Relaxed surfaces of LaZnIn3 (I4mm)

Miller indices refer to the conventional cell with roughly a = 4.6 Å, c = 11.9 Å. A slab's termination, or an adsorbate's site, needn't be the most stable one. Unless it was free, the lattice is the bulk crystal's, which may come from another functional.

A (112) slab (18 In, 6 La and 6 Zn atoms), relaxed in r2SCAN+rVV10 with the first 10 atoms held:
30
Lattice="6.539 0 0 0 6.6021 0 0 0 31.0978" pbc="T T F"
Zn 0 0.622 13.501
La 3.27 1.789 14.166
In 1.635 5.189 14.223
In 4.904 5.189 14.223
In 0 2.825 14.757
Zn 3.27 5.605 16.341
La 0 0.17 17.006
In 1.635 3.57 17.063
In 4.904 3.57 17.063
In 3.27 1.206 17.597
Zn 0 3.567 8.153
In 1.846 1.706 8.342
In 4.693 1.706 8.342
In 0 6.098 8.617
La 3.27 4.879 8.696
Zn 3.27 2.168 10.741
In 1.548 0.152 11.254
In 4.991 0.152 11.254
La 0 3.388 11.412
In 3.27 4.446 11.932
Zn 0 3.989 19.218
La 3.27 5.177 19.741
In 1.709 1.992 20.016
In 4.83 1.992 20.016
In 0 6.28 20.411
Zn 3.27 2.452 22.353
La 0 3.711 22.515
In 1.472 0.472 22.968
In 5.067 0.472 22.968
In 3.27 4.88 23.262

A (103) slab (15 In, 5 La and 5 Zn atoms), relaxed in r2SCAN+rVV10 with the first 8 atoms held:
25
Lattice="4.6238 0 0 -2.3119 9.0001 0 0 0 28.9002" pbc="T T F"
In 2.312 5.588 12.24
In 0 3.807 13.713
In 0 0.885 13.808
La 0 7.343 14.362
Zn 2.312 4.706 14.8
In 2.312 2.025 15.187
In 0 0.244 16.66
In 2.312 6.322 16.754
In 0.003 7.891 7.582
In 2.315 1.897 7.828
Zn 0.001 2.981 8.594
La 2.313 5.481 8.657
In 0.003 0.188 9.193
In 0 7.405 10.646
In 0.001 4.37 10.804
La 2.313 1.866 11.482
Zn 2.31 8.276 11.808
La -0.002 3.809 17.315
Zn 2.312 1.243 17.855
In -0.001 7.432 18.176
In 2.309 5.766 19.722
In 2.311 2.752 20.025
La 0.001 0.236 20.102
Zn -0.002 7.034 20.97
In -0.002 4.192 21.069

A (215) slab (21 In, 7 La and 7 Zn atoms), relaxed in r2SCAN+rVV10 with the first 15 atoms held:
35
Lattice="9.2923 0 0 -3.5404 8.5914 0 0 0 25.6241" pbc="T T F"
In 2.447 3.338 10.892
Zn 5.044 4.089 11.068
La 4.722 0.571 11.199
In 0.768 5.707 11.23
In 3.598 6.301 11.66
In 8.289 0.672 12.428
Zn 1.593 1.422 12.604
La -2.27 6.496 12.735
In 6.609 3.041 12.766
In 0.147 3.635 13.196
In 1.297 6.597 13.964
Zn 3.893 7.347 14.14
In 3.158 0.374 14.302
La 3.572 3.83 14.271
In 5.988 0.968 14.732
In 3.525 0.015 7.676
In 1.828 2.567 7.916
Zn 5.956 0.918 8.285
In 4.684 3.251 8.423
La 2.326 5.967 8.381
In 5.9 5.887 9.136
Zn -0.809 6.602 9.323
In 4.427 8.377 9.482
La -1.141 3.245 9.744
In 1.469 0.396 10.041
La 0.124 1.225 15.721
In 7.112 3.893 15.69
Zn 0.494 4.609 15.798
In 5.515 6.433 16.043
In -0.961 6.907 16.446
La 2.385 6.957 17.079
In 3.542 1.093 17.235
Zn 6.159 1.83 17.328
In 1.924 3.478 17.709
In 4.692 4.17 17.656

A (116) slab (21 In, 7 La and 7 Zn atoms), relaxed in r2SCAN+rVV10 with the first 13 atoms held:
35
Lattice="6.539 0 0 0 11.3625 0 0 0 26.6547" pbc="T T F"
La 0 5.816 11.741
In 1.635 0.193 11.84
In 4.904 0.193 11.84
Zn 0 2.316 12.233
In 3.27 6.418 12.771
La 3.27 2.994 13.392
In 1.635 8.733 13.491
In 4.904 8.733 13.491
Zn 3.27 10.856 13.883
In 0 3.596 14.422
La 0 0.171 15.042
In 1.635 5.911 15.141
In 4.904 5.911 15.141
In 0 3.692 7.703
Zn 0 8.37 8.473
In 1.615 6.139 8.56
In 4.924 6.139 8.56
La 0 0.363 8.788
In 3.27 0.64 9.259
In 1.649 3.082 10.143
In 4.89 3.082 10.143
La 3.27 8.655 10.112
Zn 3.27 5.188 10.549
In 0 9.142 11.002
Zn 0 8.161 15.638
In 3.27 0.838 16.059
La 3.27 8.729 16.696
In 1.719 3.159 16.939
In 4.82 3.159 16.939
Zn 3.27 5.554 17.5
La 0 5.858 18.014
In 0 9.194 18.067
In 1.805 0.049 18.565
In 4.734 0.049 18.565
Zn 0 1.999 18.66

A (217) slab (27 In, 9 La and 9 Zn atoms), relaxed in r2SCAN+rVV10 with the first 17 atoms held:
45
Lattice="9.2923 0 0 -1.1504 10.2749 0 0 0 26.9063" pbc="T T F"
La 7.112 0.796 11.38
In 7.848 8.161 11.673
In 1.386 7.438 11.791
Zn 2.832 9.68 12.255
In 1.386 0.155 12.433
La 4.811 6.781 12.665
In 6.698 3.871 12.957
In 0.236 3.148 13.076
Zn 1.682 5.39 13.539
In 8.378 6.14 13.718
La 3.661 2.491 13.949
In 4.397 9.856 14.242
In 7.227 9.132 14.36
Zn 0.531 1.1 14.823
In 7.227 1.85 15.002
La 1.36 8.475 15.233
In 3.247 5.565 15.526
In 4.324 0.44 7.586
In 6.056 9.899 7.911
In 5.887 2.9 8.5
Zn 8.341 1.924 8.619
In 1.923 6.505 8.811
La 0.163 9.465 9.029
In 4.825 5.67 9.075
Zn 6.417 7.788 9.517
In 3.783 8.713 9.826
La 8.215 5.078 10.168
In 1.012 2.315 10.268
In 3.796 1.41 10.41
Zn 5.068 3.704 11.034
In 2.557 4.606 11.082
In 6.048 4.73 15.654
Zn 7.624 7.059 16.183
In 4.901 7.83 16.205
La 0.148 4.225 16.472
In 2.011 1.441 16.996
In 4.937 0.575 17.134
La 7.201 10.061 17.585
Zn 6.71 2.799 17.707
In 3.827 3.53 17.788
In 2.498 6.34 18.351
In -0.32 7.104 18.5
In 1.411 9.394 18.594
La 5.908 5.892 18.709
Zn 4.078 8.572 18.705

A (105) slab (36 In, 12 La and 12 Zn atoms), relaxed in r2SCAN+rVV10 with the first 26 atoms held:
60
Lattice="9.2476 0 0 -2.3119 12.9042 0 0 0 27.9711" pbc="T T F"
Zn 2.312 6.596 11.93
Zn 6.936 6.596 11.93
La 0 9.263 12.105
La 4.624 9.263 12.105
In 2.312 11.864 12.146
In 6.936 11.864 12.146
In 0 1.827 12.722
In 4.624 1.827 12.722
In 0 12.66 13.75
In 4.624 12.66 13.75
Zn 2.312 2.454 13.986
Zn 6.936 2.454 13.986
La 0 5.121 14.161
La 4.624 5.121 14.161
In 2.312 7.722 14.202
In 6.936 7.722 14.202
In 2.312 10.589 14.777
In 6.936 10.589 14.777
In 0 8.518 15.805
In 4.624 8.518 15.805
Zn 0 11.216 16.041
Zn 4.624 11.216 16.041
La 0 0.979 16.216
La 4.624 0.979 16.216
In 2.312 3.581 16.257
In 6.936 3.581 16.257
In 0.042 7.394 7.802
In 4.58 7.388 7.8
Zn 6.916 12.233 8.261
La 6.942 4.974 8.444
La 2.306 4.995 8.456
In -0.019 10.327 8.519
In 4.644 10.322 8.531
In 6.936 8.045 9.532
In 2.313 8.208 9.623
In 0.005 2.896 9.723
Zn 2.308 10.92 9.737
In 4.619 2.925 9.787
Zn 6.948 10.537 10.056
La 2.298 0.415 10.212
La 6.945 0.424 10.219
In 4.615 5.948 10.669
In 0.007 5.957 10.676
In 2.295 3.829 11.639
In 6.953 3.826 11.632
In 2.325 6.455 17.031
In 6.922 6.478 17.026
In -0.006 4.56 17.928
In 4.63 4.442 18.118
La 2.312 9.686 18.08
La 6.934 9.814 18.133
Zn -0.017 7.432 18.391
Zn 4.635 7.371 18.397
In 4.483 12.241 18.472
In 0.139 12.253 18.466
In 2.515 2.303 18.939
In 6.739 2.294 18.931
Zn 0.002 2.65 19.79
In 0.001 0.003 19.86
In 4.627 0.445 20.299

A (001) slab (18 In, 6 La and 6 Zn atoms), relaxed in r2SCAN+rVV10 with the first 16 atoms held:
30
Lattice="4.6238 0 0 0 9.2476 0 0 0 32.8471" pbc="T T F"
Zn 0 0 12.213
Zn 0 4.624 12.213
La 2.312 2.312 13.556
La 2.312 6.936 13.556
In 0 0 14.749
In 0 4.624 14.749
In 2.312 0 16.538
In 0 2.312 16.538
In 2.312 4.624 16.538
In 0 6.936 16.538
Zn 2.312 2.312 17.949
Zn 2.312 6.936 17.949
La 0 0 19.291
La 0 4.624 19.291
In 2.312 2.312 20.484
In 2.312 6.936 20.484
La 0 9.245 8.393
In 2.312 2.415 8.726
In 2.312 6.83 8.717
In 0 2.358 10.742
In 2.312 4.626 10.735
In 0 6.889 10.741
In 2.312 9.244 10.821
In 0 6.968 22.142
In 2.312 0.119 22.374
In 2.312 4.518 22.36
In 0 2.315 22.521
Zn 0 4.789 23.993
Zn 0 9.11 24.051
La 2.312 6.944 24.567

A (114) slab (18 In, 6 La and 6 Zn atoms), relaxed in r2SCAN+rVV10 with the first 10 atoms held:
30
Lattice="6.539 0 0 3.2695 8.6981 0 0 0 27.679" pbc="T T F"
In 3.27 8.384 12.132
In 1.635 2.095 12.399
In 4.904 2.095 12.399
Zn 6.539 4.255 12.382
La 3.27 5.14 13.391
In 6.539 5.927 14.288
Zn 3.27 1.797 14.538
In 4.904 8.336 14.555
In 8.174 8.336 14.555
La 6.539 2.682 15.547
In 6.539 4.365 7.474
In 4.757 6.837 7.942
In 8.322 6.837 7.942
Zn 3.27 0.083 8.291
La 6.539 1.217 9.149
In 3.27 2.202 9.79
In 4.984 4.538 10.132
In 8.094 4.538 10.132
Zn 3.27 6.615 10.318
La 6.539 7.504 11.275
In 3.27 3.506 16.471
In 4.947 5.895 16.751
In 8.131 5.895 16.751
Zn 3.27 8.216 16.807
La 3.27 0.288 17.683
In 6.539 1.145 18.939
In 1.677 3.535 19.033
In 4.862 3.535 19.033
Zn 6.539 5.966 19.2
La 3.27 6.509 19.531

A (217) slab (27 In, 9 La and 9 Zn atoms), relaxed in r2SCAN+rVV10 with the first 17 atoms held:
45
Lattice="9.2923 0 0 -1.1504 10.2749 0 0 0 26.9679" pbc="T T F"
In 0.147 1.057 11.442
La 3.572 7.682 11.673
In 5.458 4.773 11.966
In 8.289 4.049 12.084
Zn 0.442 6.292 12.547
In 7.138 7.041 12.726
La 2.421 3.392 12.957
In 4.308 0.482 13.25
In 5.988 10.034 13.368
Zn 8.584 2.001 13.832
In 5.988 2.751 14.011
La 0.12 9.377 14.242
In 2.007 6.467 14.534
In 4.837 5.743 14.653
Zn 6.283 7.986 15.116
In 3.687 8.736 15.295
La 8.262 5.087 15.526
In 0.886 7.413 7.967
La -0.86 10.242 8.242
Zn 5.24 9.184 8.326
In 3.892 6.796 8.364
In 2.614 9.762 8.742
In 8.858 3.101 9.142
In 2.523 2.335 9.255
La 7.149 6.076 9.331
Zn 4.046 4.48 9.781
In 1.408 5.326 10.088
La 5.905 1.685 10.404
In 6.518 9.045 10.626
In 0.215 8.314 10.805
Zn 2.747 0.342 11.206
In 0.875 2.193 15.841
In 3.695 1.361 16.133
Zn 5.184 3.664 16.498
La 7.102 0.79 16.725
In 2.544 4.406 16.711
In 7.833 8.233 17.233
In 1.408 7.44 17.425
La 4.878 6.719 17.876
Zn 3.209 9.548 17.944
In 1.551 0.12 18.003
In 6.925 3.879 18.45
In 0.196 2.612 18.765
Zn 1.001 5.146 18.86
In 8.018 6.383 19.467
